Relaxed structures: P63/mmc Co(0001) on Pnnm CaCl2(010)

10 cells of Co(0001) on 2 of CaCl2(010), with [1-100] along [001]; the film is strained by +0.6% and −3.0% in the plane and +1.3% along its normal. The learned potential PET-MAD placed the film on the substrate, for up to three pairs of terminations. DFT then relaxed up to 6 Å on each side of the interface, with the rest of the substrate held and the rest of the film rigid, and the same atoms of each slab alone.

The interface (Ca12Cl24Co60), relaxed in r2SCAN+rVV10:
96
Lattice="4.1424 0 0 0 12.407 0 0 0 44.8" pbc="T T F"
Cl 0.005 4.192 7.289
Cl 0.005 10.395 7.289
Ca 2.074 3.147 8.575
Ca 2.074 9.351 8.575
Cl 0.004 1.544 9.53
Cl 0.004 7.747 9.53
Cl 2.073 4.706 10.778
Cl 2.073 10.91 10.778
Ca 0 0 11.768
Ca 0 6.204 11.768
Cl 2.071 1.423 12.841
Cl 2.071 7.627 12.841
Cl 0 4.525 13.916
Cl 0 10.728 13.916
Ca 2.071 3.102 14.997
Ca 2.071 9.305 14.997
Cl 0 1.679 16.077
Cl 0 7.882 16.077
Cl 2.071 4.78 17.152
Cl 2.071 10.984 17.152
Ca 0 0 18.232
Ca 0 6.204 18.232
Cl 2.071 1.423 19.313
Cl 2.071 7.627 19.313
Cl 0 4.525 20.387
Cl 0 10.728 20.387
Ca 2.086 3.091 21.445
Ca 2.062 9.29 21.439
Cl 0.033 1.598 22.402
Cl 4.119 7.809 22.43
Cl 1.943 4.777 23.6
Cl 2.227 10.97 23.578
Ca 3.998 6.188 24.644
Ca 0.177 12.383 24.61
Cl 2.271 1.754 25.269
Cl 1.91 8.021 25.312
Co 3.161 0.691 27.39
Co 1.125 1.937 27.441
Co 3.185 3.196 27.431
Co 1.12 6.871 27.39
Co 3.19 8.132 27.419
Co 1.099 9.411 27.397
Co 1.111 4.441 27.466
Co 3.194 5.636 27.531
Co 3.174 10.641 27.469
Co 1.085 11.833 27.525
Co 1.781 8.143 29.348
Co 1.772 0.706 29.389
Co 3.846 1.93 29.365
Co 1.771 3.177 29.38
Co 3.843 4.398 29.422
Co 1.758 5.672 29.415
Co 3.854 6.92 29.392
Co 3.849 9.374 29.373
Co 1.769 10.601 29.414
Co 3.826 11.875 29.417
Co 1.12 1.939 31.449
Co 3.197 0.7 31.466
Co 3.196 3.174 31.46
Co 1.134 4.419 31.465
Co 3.205 5.661 31.458
Co 1.127 6.905 31.461
Co 3.188 8.142 31.455
Co 1.122 9.377 31.456
Co 3.203 10.62 31.461
Co 1.131 11.863 31.457
Co 1.778 0.697 33.434
Co 3.849 1.938 33.434
Co 1.778 3.178 33.434
Co 3.849 4.419 33.434
Co 1.778 5.66 33.434
Co 3.849 6.9 33.434
Co 1.778 8.141 33.434
Co 3.849 9.382 33.434
Co 1.778 10.622 33.434
Co 3.849 11.863 33.434
Co 3.159 0.697 35.462
Co 1.087 1.938 35.462
Co 3.159 3.178 35.462
Co 1.087 4.419 35.462
Co 3.159 5.66 35.462
Co 1.087 6.9 35.462
Co 3.159 8.141 35.462
Co 1.087 9.382 35.462
Co 3.159 10.622 35.462
Co 1.087 11.863 35.462
Co 1.778 0.697 37.49
Co 3.849 1.938 37.49
Co 1.778 3.178 37.49
Co 3.849 4.419 37.49
Co 1.778 5.66 37.49
Co 3.849 6.9 37.49
Co 1.778 8.141 37.49
Co 3.849 9.382 37.49
Co 1.778 10.622 37.49
Co 3.849 11.863 37.49

The strained slab of P63/mmc Co(0001) alone (Co60), relaxed in r2SCAN+rVV10:
60
Lattice="4.1424 0 0 0 12.407 0 0 0 24" pbc="T T F"
Co 3.188 0.698 7.019
Co 1.117 1.939 7.019
Co 3.188 3.18 7.019
Co 1.117 4.42 7.019
Co 3.188 5.661 7.019
Co 1.117 6.902 7.019
Co 3.188 8.143 7.019
Co 1.117 9.383 7.019
Co 3.188 10.624 7.019
Co 1.117 11.865 7.019
Co 1.783 0.698 8.96
Co 3.854 1.939 8.96
Co 1.783 3.179 8.96
Co 3.854 4.42 8.96
Co 1.783 5.661 8.96
Co 3.854 6.902 8.96
Co 1.783 8.142 8.96
Co 3.854 9.383 8.96
Co 1.783 10.624 8.96
Co 3.854 11.864 8.96
Co 3.209 0.698 11.033
Co 1.138 1.939 11.033
Co 3.209 3.179 11.033
Co 1.138 4.42 11.033
Co 3.209 5.661 11.033
Co 1.138 6.902 11.033
Co 3.209 8.142 11.033
Co 1.138 9.383 11.033
Co 3.209 10.624 11.033
Co 1.138 11.864 11.033
Co 1.798 0.698 13.014
Co 3.869 1.939 13.014
Co 1.798 3.179 13.014
Co 3.869 4.42 13.014
Co 1.798 5.661 13.014
Co 3.869 6.902 13.014
Co 1.798 8.142 13.014
Co 3.869 9.383 13.014
Co 1.798 10.624 13.014
Co 3.869 11.864 13.014
Co 3.179 0.698 15.042
Co 1.108 1.939 15.042
Co 3.179 3.179 15.042
Co 1.108 4.42 15.042
Co 3.179 5.661 15.042
Co 1.108 6.902 15.042
Co 3.179 8.142 15.042
Co 1.108 9.383 15.042
Co 3.179 10.624 15.042
Co 1.108 11.864 15.042
Co 1.798 0.698 17.07
Co 3.869 1.939 17.07
Co 1.798 3.179 17.07
Co 3.869 4.42 17.07
Co 1.798 5.661 17.07
Co 3.869 6.902 17.07
Co 1.798 8.142 17.07
Co 3.869 9.383 17.07
Co 1.798 10.624 17.07
Co 3.869 11.864 17.07
